Relaxed point defects in Mg4Ta2O9 (P3c1)

Each is one defect in a periodic cell, named by the atoms that it adds and removes. Nearby atoms may have rearranged, and its site needn't be the most stable one. Unless it was free, the lattice is the bulk crystal's, which may come from another functional.

One O vacancy (Mg32O71Ta16, charge +2), loosely relaxed in r2SCAN:
119
Lattice="10.3386 0 0 5.1693 8.9535 0 0 0 13.9663" pbc="T T T"
O 4.403 1.649 0.906
O 11.691 2.866 0.854
O 6.657 3.011 0.911
O 9.528 4.148 0.914
O 4.33 4.314 0.905
O 7.025 6.097 0.905
O 12.173 6.104 0.904
O 9.261 7.516 0.872
O 14.458 7.518 0.898
O 6.914 8.744 0.892
O 12.13 8.773 0.891
Mg 2.549 1.45 1.601
Mg 5.168 5.975 1.632
Mg 10.299 6.011 1.552
Mg 7.522 1.478 1.76
Ta 5.095 3.018 2.136
Ta 12.917 7.442 2.135
Ta 7.734 7.455 2.129
Ta 10.44 3.159 2.331
O 0.931 1.578 3.149
O 8.659 2.751 3.069
O 3.253 0.102 3.189
O 8.434 0.126 3.161
O 6.145 1.625 3.234
O 3.377 2.822 3.176
O 5.851 4.572 3.199
O 11.159 4.625 3.185
O 8.814 6.043 3.158
O 3.603 6.093 3.207
O 6.04 7.279 3.201
O 11.195 7.303 3.205
Mg 5.146 0.035 4.031
Mg 7.749 4.483 4.024
Mg 15.49 8.95 4.048
Mg 2.644 4.514 4.126
Ta 2.586 1.496 4.639
Ta 5.194 5.987 4.649
Ta 7.745 1.471 4.663
Ta 10.329 6.05 4.658
O 1.852 3.052 5.446
O 7.062 3.056 5.439
O 9.389 4.572 5.397
O 1.589 0.115 5.459
O 6.768 0.097 5.483
O 4.269 1.362 5.471
O 9.449 1.357 5.462
O 4.201 4.592 5.484
O 6.892 5.828 5.468
O 12.026 5.843 5.476
O 4.454 7.531 5.467
O 9.6 7.561 5.49
Mg 5.185 3.002 6.329
Mg 10.342 3 6.333
Mg 7.732 7.487 6.342
Mg 12.938 7.463 6.344
Mg 5.167 0.007 7.004
Mg 10.341 0.01 6.98
Mg 2.591 4.477 7.003
Mg 7.763 4.488 6.971
O 5.923 1.644 7.883
O 11.082 1.649 7.882
O 3.65 3.013 7.887
O 8.815 3.026 7.874
O 5.971 4.287 7.876
O 11.133 4.298 7.878
O 8.508 6.13 7.87
O 13.669 6.124 7.88
O 6.23 7.497 7.878
O 11.401 7.5 7.884
O 8.544 8.776 7.884
O 13.721 8.777 7.883
Mg 2.588 1.494 8.612
Mg 7.769 1.499 8.613
Mg 5.179 5.965 8.59
Mg 10.351 5.973 8.597
Ta 5.182 2.976 9.118
Ta 10.342 2.987 9.116
Ta 7.757 7.455 9.116
Ta 12.935 7.463 9.118
O 1.894 0.089 10.184
O 7.077 0.075 10.212
O 4.154 1.603 10.2
O 9.325 1.592 10.189
O 1.707 2.798 10.202
O 6.898 2.79 10.206
O 4.477 4.559 10.183
O 9.653 4.557 10.196
O 6.756 6.045 10.166
O 11.914 6.066 10.177
O 4.311 7.269 10.18
O 9.476 7.283 10.192
Mg 5.173 0.016 11.019
Mg 2.59 4.477 11.009
Mg 7.774 4.466 11.021
Mg 5.176 8.944 10.96
Ta 2.576 1.483 11.615
Ta 7.761 1.477 11.619
Ta 5.181 5.928 11.586
Ta 10.35 5.998 11.585
O 5.963 7.475 12.396
O 3.567 0.102 12.46
O 8.78 0.108 12.51
O 0.868 1.324 12.491
O 6.069 1.334 12.469
O 3.274 3.033 12.483
O 8.504 2.997 12.512
O 6.163 4.549 12.457
O 11.373 4.629 12.457
O 3.5 5.831 12.464
O 8.681 5.766 12.481
O 11.049 7.53 12.462
Mg 10.406 3.088 13.184
Mg 5.16 2.969 13.289
Mg 7.817 7.42 13.27
Mg 12.912 7.467 13.284
Mg 5.27 8.721 13.761
Mg 5.162 0.017 13.929
Mg 7.726 4.438 13.938
Mg 12.918 4.479 13.907

One Mg vacancy (Mg31O72Ta16, charge -2), loosely relaxed in r2SCAN:
119
Lattice="10.3386 0 0 5.1693 8.9535 0 0 0 13.9663" pbc="T T T"
Mg 0 0 0.015
Mg 7.76 4.47 -0.001
Mg 12.925 4.487 0
Mg 10.329 8.949 0
O 4.427 1.643 0.87
O 9.589 1.641 0.897
O 6.701 3.012 0.872
O 11.862 3.014 0.851
O 4.379 4.3 0.871
O 9.557 4.297 0.889
O 7.019 6.129 0.853
O 12.181 6.132 0.887
O 9.274 7.482 0.886
O 14.46 7.483 0.896
O 6.966 8.782 0.898
O 12.136 8.766 0.852
Mg 2.599 1.517 1.624
Mg 7.726 1.492 1.622
Mg 5.184 5.945 1.622
Mg 10.339 5.972 1.611
Ta 5.165 2.983 2.175
Ta 10.352 2.956 2.15
Ta 7.719 7.466 2.158
Ta 12.943 7.489 2.155
O 3.274 0.07 3.206
O 8.294 0.112 3.167
O 6.156 1.609 3.184
O 1.116 1.717 3.164
O 3.484 2.821 3.186
O 8.638 2.801 3.206
O 5.867 4.526 3.182
O 11.049 4.571 3.194
O 3.592 6.083 3.206
O 8.773 6.051 3.192
O 6.094 7.131 3.167
O 11.191 7.286 3.191
Mg 5.173 0.039 4.045
Mg 2.615 4.455 4.045
Mg 7.717 4.464 4.044
Ta 2.484 1.421 4.633
Ta 7.864 1.44 4.639
Ta 10.339 5.971 4.602
Ta 5.158 6.091 4.634
O 4.258 1.341 5.44
O 7.049 3.019 5.438
O 4.201 4.598 5.44
O 6.777 0.104 5.483
O 1.869 3.032 5.484
O 9.356 4.589 5.475
O 6.859 5.819 5.484
O 12.025 5.81 5.475
O 9.634 7.51 5.476
O 1.686 0.088 5.621
O 9.421 1.418 5.622
O 4.401 7.451 5.621
Mg 5.169 2.986 6.212
Mg 10.356 3.026 6.328
Mg 7.78 7.427 6.326
Mg 12.879 7.458 6.327
Mg 0 0.001 6.845
Mg 5.164 0.018 6.924
Mg 2.602 4.472 6.924
Mg 7.74 4.465 6.924
O 5.914 1.643 7.869
O 11.069 1.637 7.904
O 3.635 3.011 7.868
O 8.8 3.051 7.91
O 5.957 4.301 7.867
O 11.142 4.296 7.881
O 8.485 6.11 7.883
O 13.636 6.097 7.912
O 6.223 7.504 7.904
O 11.388 7.504 7.883
O 8.578 8.761 7.911
O 13.724 8.767 7.903
Mg 2.585 1.484 8.596
Mg 7.762 1.497 8.595
Mg 5.162 5.975 8.596
Mg 10.338 5.97 8.604
Ta 5.169 2.984 9.08
Ta 10.341 2.977 9.114
Ta 7.746 7.464 9.115
Ta 12.929 7.468 9.115
O 1.882 0.087 10.185
O 7.046 0.089 10.187
O 4.152 1.59 10.172
O 9.323 1.586 10.184
O 1.722 2.809 10.186
O 6.885 2.8 10.172
O 4.472 4.563 10.172
O 9.641 4.566 10.185
O 6.741 6.057 10.186
O 11.903 6.066 10.184
O 4.303 7.281 10.185
O 9.472 7.274 10.185
Mg 0 0.001 11.035
Mg 5.164 0.001 11.025
Mg 2.588 4.482 11.024
Mg 7.756 4.471 11.025
Ta 2.587 1.5 11.612
Ta 7.747 1.492 11.613
Ta 5.174 5.965 11.612
Ta 10.339 5.969 11.611
O 3.561 0.094 12.444
O 6.049 1.345 12.442
O 3.309 3.043 12.441
O 8.477 3.038 12.445
O 6.149 4.567 12.442
O 11.325 4.576 12.445
O 3.471 5.823 12.444
O 8.64 5.81 12.445
O 11.051 7.52 12.444
O 8.733 0.097 12.451
O 0.886 1.344 12.45
O 5.889 7.516 12.45
Mg 5.169 2.985 13.348
Mg 10.344 2.995 13.328
Mg 7.761 7.452 13.327
Mg 12.911 7.46 13.327

One Ta vacancy (Mg32O72Ta15, charge -5), loosely relaxed in r2SCAN:
119
Lattice="10.3386 0 0 5.1693 8.9535 0 0 0 13.9663" pbc="T T T"
Mg 10.348 0.029 0.022
Mg 2.606 4.452 0.022
Mg 10.306 8.944 0.021
O 9.542 1.67 0.834
O 6.705 3.004 0.846
O 4.43 4.33 0.834
O 9.55 4.303 0.849
O 7.005 6.119 0.848
O 9.287 7.427 0.834
O 4.425 1.643 0.901
O 11.869 3.008 0.9
O 12.197 6.115 0.889
O 14.448 7.504 0.888
O 6.965 8.774 0.902
O 12.12 8.759 0.887
Mg 7.727 1.501 1.599
Mg 10.34 5.94 1.601
Mg 5.192 5.985 1.599
Mg 2.584 1.492 1.87
Ta 10.344 2.944 2.157
Ta 5.133 2.996 2.156
Ta 7.782 7.485 2.159
Ta 12.921 7.459 2.169
O 11.23 1.582 3.068
O 3.508 2.915 3.066
O 8.521 8.935 3.069
O 8.42 0.093 3.175
O 6.167 1.602 3.209
O 8.593 2.819 3.183
O 11.033 4.542 3.208
O 5.896 4.58 3.183
O 8.77 6.032 3.184
O 3.618 6.085 3.18
O 6.055 7.287 3.209
O 11.211 7.255 3.179
Mg 7.753 4.476 4.062
Mg 0.362 0.111 4.21
Mg 4.897 0.249 4.209
Mg 2.503 4.116 4.207
Ta 7.766 1.444 4.603
Ta 5.122 5.981 4.605
Ta 10.373 6.003 4.606
O 6.82 0.075 5.493
O 9.447 1.338 5.469
O 7.088 3.019 5.475
O 4.191 4.58 5.471
O 9.348 4.627 5.475
O 6.825 5.781 5.475
O 12.033 5.867 5.492
O 4.41 7.486 5.494
O 9.624 7.51 5.472
O 4.397 1.357 5.704
O 12.133 3.128 5.702
O 6.733 8.942 5.706
Mg 5.208 3.004 6.267
Mg 10.301 3.007 6.268
Mg 7.752 7.415 6.27
Mg 12.923 7.461 6.345
Mg 2.585 1.492 6.505
Mg 5.192 0.039 6.969
Mg 7.753 4.475 7.001
Mg 12.876 4.477 6.968
Mg 5.192 8.911 6.97
O 11.112 1.634 7.863
O 3.615 2.988 7.862
O 8.859 3.039 7.883
O 5.956 4.235 7.883
O 13.67 6.112 7.902
O 8.445 6.15 7.884
O 11.383 7.488 7.902
O 8.534 8.804 7.864
O 13.716 8.78 7.902
O 5.948 1.588 7.999
O 11.154 4.355 7.995
O 6.157 7.482 7.997
Mg 7.805 1.547 8.646
Mg 5.192 5.895 8.646
Mg 10.266 5.984 8.646
Ta 5.031 2.879 9.089
Ta 10.497 2.917 9.088
Ta 12.923 7.459 9.139
Ta 7.733 7.63 9.089
O 7.064 0.065 10.211
O 9.347 1.581 10.179
O 6.91 2.786 10.204
O 4.452 4.543 10.18
O 9.641 4.589 10.204
O 6.712 6.05 10.203
O 11.919 6.081 10.21
O 4.279 7.279 10.211
O 9.463 7.302 10.181
O 1.838 0.025 10.323
O 4.227 1.577 10.323
O 1.688 2.87 10.323
Mg 7.754 4.476 10.97
Mg 2.598 4.499 11.089
Mg 10.352 8.928 11.088
Mg 15.48 8.953 11.089
Ta 2.584 1.491 11.592
Ta 7.746 1.532 11.608
Ta 10.306 5.941 11.608
Ta 5.208 5.953 11.608
O 8.727 0.104 12.448
O 8.493 3.058 12.437
O 6.156 4.543 12.438
O 3.482 5.818 12.448
O 8.612 5.825 12.438
O 11.052 7.504 12.447
O 3.564 0.098 12.486
O 0.888 1.339 12.485
O 6.077 1.329 12.487
O 3.301 3.036 12.485
O 11.317 4.597 12.488
O 5.866 7.501 12.488
Mg 5.173 2.976 13.342
Mg 10.343 2.991 13.342
Mg 7.745 7.46 13.341
Mg 12.922 7.46 13.317
Mg 7.753 4.475 13.959

One Ta vacancy (Mg32O72Ta15, charge -4, atomic moments summing to 0.8 μB), loosely relaxed in r2SCAN:
119
Lattice="10.3386 0 0 5.1693 8.9535 0 0 0 13.9663" pbc="T T T"
Mg 10.351 0.027 0.024
Mg 2.603 4.45 0.024
Mg 10.307 8.948 0.024
O 9.546 1.666 0.839
O 6.704 3.008 0.85
O 4.426 4.329 0.84
O 9.291 7.431 0.839
O 4.423 1.642 0.91
O 11.873 3.005 0.909
O 9.549 4.3 0.85
O 7.009 6.119 0.85
O 12.199 6.116 0.897
O 14.449 7.503 0.895
O 6.966 8.779 0.91
O 12.121 8.76 0.897
Mg 7.729 1.506 1.597
Mg 10.338 5.938 1.597
Mg 5.195 5.983 1.597
Mg 2.585 1.491 1.89
Ta 10.348 2.943 2.153
Ta 5.13 2.994 2.154
Ta 7.783 7.489 2.153
Ta 12.923 7.46 2.168
O 11.227 1.585 3.089
O 3.514 2.916 3.087
O 8.52 8.928 3.087
O 8.436 0.086 3.195
O 6.172 1.599 3.214
O 8.59 2.811 3.191
O 11.035 4.544 3.213
O 5.893 4.584 3.192
O 8.777 6.033 3.191
O 3.609 6.079 3.196
O 6.053 7.287 3.214
O 11.214 7.264 3.195
Mg 7.754 4.476 4.055
Mg 0.302 0.099 4.186
Mg 4.934 0.205 4.18
Mg 2.519 4.164 4.186
Ta 7.762 1.453 4.603
Ta 5.132 5.979 4.601
Ta 10.366 5.994 4.602
O 6.787 0.088 5.493
O 9.443 1.333 5.482
O 7.078 3.022 5.475
O 4.186 4.587 5.482
O 9.35 4.619 5.476
O 6.832 5.788 5.476
O 12.037 5.832 5.492
O 4.437 7.507 5.493
O 9.63 7.509 5.48
O 1.575 0.013 5.697
O 4.359 1.356 5.69
O 1.81 3.1 5.696
Mg 5.209 3.025 6.28
Mg 10.284 3.001 6.283
Mg 7.766 7.404 6.283
Mg 12.922 7.46 6.334
Mg 2.579 1.492 6.702
Mg 7.753 4.475 7.002
Mg 12.909 4.503 6.982
Mg 10.365 8.947 6.982
Mg 15.489 8.928 6.984
O 11.116 1.63 7.858
O 3.609 2.986 7.854
O 8.858 3.034 7.881
O 5.952 4.24 7.881
O 13.684 6.127 7.895
O 8.45 6.152 7.883
O 11.388 7.467 7.894
O 8.531 8.811 7.854
O 13.695 8.786 7.894
O 5.921 1.596 7.952
O 11.159 4.331 7.955
O 6.175 7.499 7.955
Mg 7.783 1.548 8.631
Mg 5.203 5.913 8.633
Mg 10.274 5.966 8.633
Ta 5.035 2.889 9.1
Ta 10.486 2.915 9.101
Ta 12.923 7.46 9.142
Ta 7.739 7.622 9.102
O 7.057 0.068 10.201
O 9.346 1.581 10.169
O 6.897 2.782 10.182
O 4.452 4.543 10.171
O 9.65 4.582 10.185
O 6.715 6.063 10.183
O 11.921 6.075 10.201
O 4.285 7.284 10.202
O 9.463 7.303 10.171
O 1.842 0.024 10.313
O 4.227 1.58 10.312
O 1.685 2.869 10.313
Mg 7.754 4.475 10.959
Mg 10.314 0.001 11.088
Mg 2.599 4.496 11.088
Mg 10.35 8.931 11.088
Ta 2.585 1.492 11.595
Ta 7.744 1.526 11.605
Ta 10.314 5.943 11.606
Ta 5.204 5.959 11.606
O 8.724 0.105 12.445
O 8.49 3.056 12.425
O 6.156 4.548 12.425
O 3.484 5.821 12.446
O 8.615 5.824 12.425
O 11.054 7.502 12.445
O 3.564 0.098 12.482
O 0.889 1.339 12.481
O 6.077 1.331 12.485
O 3.302 3.036 12.481
O 11.317 4.596 12.485
O 5.869 7.501 12.484
Mg 5.174 2.98 13.341
Mg 10.34 2.99 13.341
Mg 7.748 7.458 13.34
Mg 12.923 7.46 13.32
Mg 7.754 4.475 13.956

One interstitial O atom (Mg32O73Ta16, charge -2), loosely relaxed in r2SCAN:
121
Lattice="10.3386 0 0 5.1693 8.9535 0 0 0 13.9663" pbc="T T T"
Mg 5.175 0.02 0.011
Mg 7.77 4.491 0.006
O 9.596 1.645 0.917
O 11.894 2.99 0.883
O 4.363 4.302 0.938
O 9.576 4.284 0.906
O 7.021 6.1 0.942
O 12.165 6.127 0.916
O 9.257 7.508 0.913
O 14.43 7.481 0.908
O 12.137 8.782 0.917
O 4.607 1.653 1.02
O 6.735 3.077 0.954
Mg 2.682 1.396 1.092
O 6.769 8.727 1.061
Mg 7.746 1.52 1.648
Mg 5.169 5.987 1.65
Mg 10.317 5.967 1.643
Ta 7.723 7.474 2.137
Ta 5.184 3.032 2.202
Ta 10.383 2.958 2.152
Ta 12.927 7.465 2.159
O 3.308 0.081 3.214
O 8.458 0.081 3.224
O 6.22 1.612 3.249
O 8.648 2.811 3.228
O 11.05 4.564 3.208
O 3.599 6.081 3.227
O 8.785 6.065 3.235
O 11.199 7.299 3.219
O 0.981 1.608 3.27
O 3.507 2.859 3.266
O 5.911 4.605 3.253
O 6.024 7.27 3.262
Mg 0.009 0.004 4.094
Mg 5.175 0.025 4.068
Mg 7.783 4.489 4.083
Mg 12.928 4.489 4.082
Ta 2.596 1.49 4.594
Ta 10.331 5.992 4.649
Ta 7.766 1.512 4.659
Ta 5.203 5.985 4.681
O 1.646 0.107 5.507
O 6.786 0.109 5.496
O 4.29 1.339 5.492
O 9.458 1.34 5.494
O 1.89 3.044 5.474
O 7.049 3.054 5.502
O 4.201 4.589 5.502
O 9.375 4.593 5.505
O 6.879 5.829 5.534
O 12.044 5.835 5.483
O 4.474 7.532 5.516
O 9.628 7.516 5.533
Mg 5.171 2.989 6.347
Mg 10.352 2.989 6.342
Mg 12.951 7.482 6.344
Mg 7.749 7.469 6.505
Mg 0.037 0.003 7.039
Mg 5.186 0.012 6.994
Mg 2.594 4.483 6.978
Mg 7.752 4.515 7.038
O 11.063 1.709 7.816
O 11.45 7.474 7.846
O 5.917 1.655 7.903
O 3.633 3.021 7.892
O 8.798 3.039 7.894
O 5.951 4.301 7.904
O 11.133 4.311 7.885
O 13.723 6.114 7.892
O 8.425 6.162 7.947
O 13.74 8.766 7.909
O 6.285 7.564 7.979
O 8.632 8.802 8.032
Mg 10.294 5.974 8.447
Mg 2.533 1.528 8.604
Mg 7.769 1.493 8.607
Mg 5.267 6.02 8.633
Ta 5.146 2.994 9.146
Ta 12.942 7.409 9.133
Ta 10.354 2.98 9.15
Ta 7.829 7.598 9.373
O 1.583 0.299 9.969
O 9.749 7.074 9.978
O 7.048 0.065 10.175
O 4.147 1.619 10.211
O 9.252 1.607 10.177
O 1.691 2.844 10.184
O 6.855 2.806 10.217
O 9.627 4.484 10.238
O 4.503 4.575 10.211
O 12.047 6.022 10.244
O 6.766 6.095 10.248
O 4.311 7.276 10.215
Mg 10.334 8.872 10.906
Mg 10.259 0.036 11.003
Mg 2.621 4.394 11.073
Mg 7.748 4.471 11.051
O 8.372 8.351 11.276
Ta 2.571 1.329 11.642
Ta 7.704 1.489 11.616
Ta 10.36 5.943 11.563
Ta 5.168 5.982 11.649
O 0.797 1.334 12.415
O 5.999 1.309 12.447
O 3.298 3.027 12.425
O 8.677 0.08 12.46
O 8.434 3.009 12.488
O 6.149 4.579 12.487
O 11.337 4.578 12.47
O 3.482 5.822 12.508
O 8.679 5.775 12.457
O 5.866 7.525 12.501
O 10.982 7.531 12.462
Mg 7.84 7.537 13.15
O 3.266 0.568 13.255
Mg 5.139 2.977 13.318
Mg 10.332 2.988 13.289
Mg 12.87 7.448 13.317
Mg 12.921 4.479 13.935
Mg 15.45 8.947 13.927

One interstitial O atom (Mg32O73Ta16, charge -1, atomic moments summing to 0.9 μB), loosely relaxed in r2SCAN:
121
Lattice="10.3386 0 0 5.1693 8.9535 0 0 0 13.9663" pbc="T T T"
Mg 5.195 0.016 0.022
Mg 7.775 4.495 0.021
O 9.603 1.648 0.921
O 11.897 2.992 0.881
O 4.368 4.301 0.941
O 9.579 4.287 0.912
O 7.03 6.116 0.926
O 12.165 6.137 0.915
O 9.274 7.512 0.933
O 14.437 7.475 0.917
O 12.15 8.786 0.922
O 4.591 1.654 1.009
O 6.729 3.073 0.951
O 6.82 8.718 0.996
Mg 2.683 1.4 1.059
Mg 5.183 5.982 1.647
Mg 10.326 5.967 1.65
Mg 7.752 1.526 1.653
Ta 5.181 3.025 2.213
Ta 10.388 2.958 2.162
Ta 7.747 7.475 2.159
Ta 12.932 7.466 2.168
O 3.307 0.074 3.222
O 8.463 0.083 3.231
O 8.653 2.808 3.231
O 5.911 4.604 3.247
O 11.055 4.563 3.215
O 3.605 6.079 3.232
O 8.783 6.062 3.235
O 11.207 7.292 3.228
O 0.986 1.604 3.267
O 6.22 1.613 3.251
O 3.508 2.859 3.276
O 6.036 7.277 3.252
Mg 0.013 0.002 4.089
Mg 5.182 0.02 4.07
Mg 2.595 4.49 4.085
Mg 7.783 4.483 4.076
Ta 2.598 1.495 4.595
Ta 7.774 1.507 4.663
Ta 5.201 5.981 4.673
Ta 10.342 5.982 4.654
O 1.64 0.108 5.503
O 6.789 0.108 5.5
O 4.29 1.332 5.495
O 9.465 1.34 5.508
O 1.89 3.038 5.49
O 7.052 3.048 5.509
O 4.207 4.589 5.508
O 9.377 4.584 5.508
O 6.886 5.82 5.523
O 12.047 5.826 5.494
O 4.476 7.528 5.513
O 9.632 7.513 5.525
Mg 5.17 2.98 6.336
Mg 12.948 7.475 6.34
Mg 10.359 2.985 6.352
Mg 7.757 7.464 6.415
Mg 5.187 0.005 6.984
Mg 2.596 4.481 6.976
Mg 7.765 4.491 7.01
Mg 5.204 8.95 7.011
O 5.912 1.643 7.917
O 11.079 1.663 7.879
O 3.649 3.03 7.893
O 8.813 3.027 7.902
O 5.969 4.298 7.911
O 11.143 4.289 7.895
O 8.472 6.136 7.933
O 13.705 6.114 7.894
O 6.283 7.513 7.921
O 11.439 7.481 7.861
O 13.746 8.765 7.909
O 8.607 8.792 7.997
Mg 10.343 5.961 8.526
Mg 2.58 1.535 8.594
Mg 7.772 1.487 8.614
Mg 5.226 5.999 8.628
Ta 5.168 3.004 9.139
Ta 12.941 7.428 9.131
Ta 10.349 2.98 9.161
Ta 7.807 7.505 9.241
O 1.551 0.264 9.954
O 9.711 7.124 10.027
O 7.058 0.08 10.181
O 4.127 1.601 10.215
O 9.274 1.605 10.197
O 1.702 2.845 10.211
O 6.865 2.811 10.218
O 9.634 4.509 10.232
O 4.482 4.562 10.212
O 12.009 6.034 10.228
O 6.735 6.068 10.215
O 4.306 7.274 10.209
Mg 10.338 8.902 10.894
Mg 10.237 0.015 11.067
Mg 2.608 4.437 11.073
Mg 7.748 4.483 11.057
O 8.098 8.367 11.118
Ta 7.71 1.506 11.63
Ta 5.159 5.974 11.644
Ta 10.354 5.958 11.585
Ta 2.585 1.425 11.666
O 0.826 1.347 12.434
O 8.678 0.096 12.479
O 6.009 1.336 12.451
O 3.301 3.047 12.46
O 8.444 3.034 12.487
O 6.153 4.588 12.488
O 11.332 4.591 12.481
O 3.467 5.824 12.496
O 8.659 5.828 12.45
O 5.828 7.528 12.499
O 10.964 7.564 12.454
O 3.369 0.502 13.137
Mg 7.754 7.522 13.244
Mg 5.172 2.994 13.349
Mg 10.327 3 13.311
Mg 12.873 7.457 13.325
Mg 12.923 4.499 13.961
Mg 15.441 8.945 13.96

One interstitial Mg atom (Mg33O72Ta16, charge +2), loosely relaxed in r2SCAN:
121
Lattice="10.3386 0 0 5.1693 8.9535 0 0 0 13.9663" pbc="T T T"
O 4.479 1.55 0.928
O 9.619 1.649 0.899
O 6.69 3.02 0.925
O 11.858 3.054 0.898
O 4.352 4.272 0.906
O 9.522 4.293 0.9
O 7.054 6.135 0.905
O 12.176 6.143 0.925
O 14.427 7.541 0.904
O 9.344 7.605 0.929
O 6.967 8.787 0.928
O 12.008 8.793 0.932
Mg 2.573 1.546 1.59
Mg 7.785 1.494 1.59
Mg 5.164 5.982 1.577
Mg 10.305 5.959 1.589
Mg 5.164 0.013 2.042
Ta 10.333 2.998 2.125
Ta 5.185 3.062 2.161
Ta 12.965 7.425 2.163
Ta 7.683 7.46 2.163
O 3.438 0.072 3.194
O 8.437 0.094 3.192
O 6.076 1.48 3.194
O 1.042 1.592 3.185
O 3.457 2.809 3.19
O 8.589 2.795 3.184
O 5.876 4.583 3.193
O 11.026 4.609 3.185
O 3.596 6.065 3.192
O 8.767 6.093 3.192
O 6.019 7.3 3.192
O 11.145 7.444 3.191
Mg 10.334 0.026 4.051
Mg 7.76 4.484 4.051
Mg 12.905 4.486 4.051
Mg 5.164 0.016 4.464
Ta 2.573 1.526 4.637
Ta 7.77 1.501 4.637
Ta 10.32 5.969 4.637
Ta 5.164 5.984 4.673
O 1.613 0.1 5.435
O 7.014 3.046 5.435
O 12.034 5.85 5.435
O 9.455 1.356 5.465
O 1.857 3.059 5.465
O 4.181 4.584 5.467
O 9.351 4.582 5.465
O 6.865 5.831 5.467
O 4.444 7.533 5.468
O 6.803 0.141 5.561
O 4.234 1.371 5.56
O 9.624 7.486 5.561
Mg 10.333 3 6.337
Mg 5.166 3.002 6.357
Mg 7.744 7.474 6.357
Mg 12.92 7.471 6.357
Mg 10.335 0.012 6.99
Mg 7.747 4.49 6.989
Mg 12.919 4.493 6.99
Mg 5.165 0.011 7.15
O 5.91 1.669 7.91
O 11.076 1.661 7.874
O 3.639 3.05 7.892
O 8.806 3.024 7.873
O 5.953 4.314 7.876
O 11.119 4.309 7.872
O 8.469 6.128 7.893
O 13.666 6.133 7.879
O 6.216 7.5 7.878
O 11.398 7.491 7.908
O 8.524 8.784 7.907
O 13.724 8.771 7.891
Mg 2.584 1.518 8.595
Mg 7.758 1.498 8.595
Mg 5.166 5.982 8.613
Mg 10.323 5.978 8.595
Ta 5.168 3.02 9.134
Ta 10.335 2.998 9.111
Ta 7.729 7.465 9.135
Ta 12.938 7.461 9.135
O 1.861 0.096 10.185
O 7.065 0.107 10.162
O 4.135 1.609 10.16
O 9.319 1.604 10.186
O 1.71 2.815 10.187
O 6.89 2.834 10.184
O 4.472 4.581 10.21
O 9.637 4.574 10.187
O 6.726 6.081 10.209
O 11.916 6.062 10.185
O 4.3 7.284 10.21
O 9.467 7.276 10.162
Mg 5.166 0.014 10.87
Mg 10.331 0.01 11.026
Mg 7.749 4.495 11.026
Mg 12.925 4.488 11.026
Ta 2.565 1.511 11.589
Ta 7.763 1.516 11.589
Ta 5.166 5.982 11.635
Ta 10.338 5.966 11.59
O 3.551 0.084 12.393
O 6.034 1.377 12.391
O 11.081 7.534 12.392
O 8.715 0.123 12.473
O 0.885 1.347 12.465
O 3.295 3.034 12.472
O 8.461 3.054 12.464
O 6.15 4.595 12.495
O 11.32 4.592 12.465
O 3.473 5.822 12.495
O 8.655 5.838 12.472
O 5.874 7.528 12.495
Mg 5.166 2.989 13.287
Mg 10.334 2.998 13.283
Mg 7.758 7.48 13.288
Mg 12.912 7.477 13.287
Mg 5.167 0.015 13.581
Mg 10.348 0.028 13.92
Mg 7.755 4.472 13.92
Mg 12.9 4.494 13.919
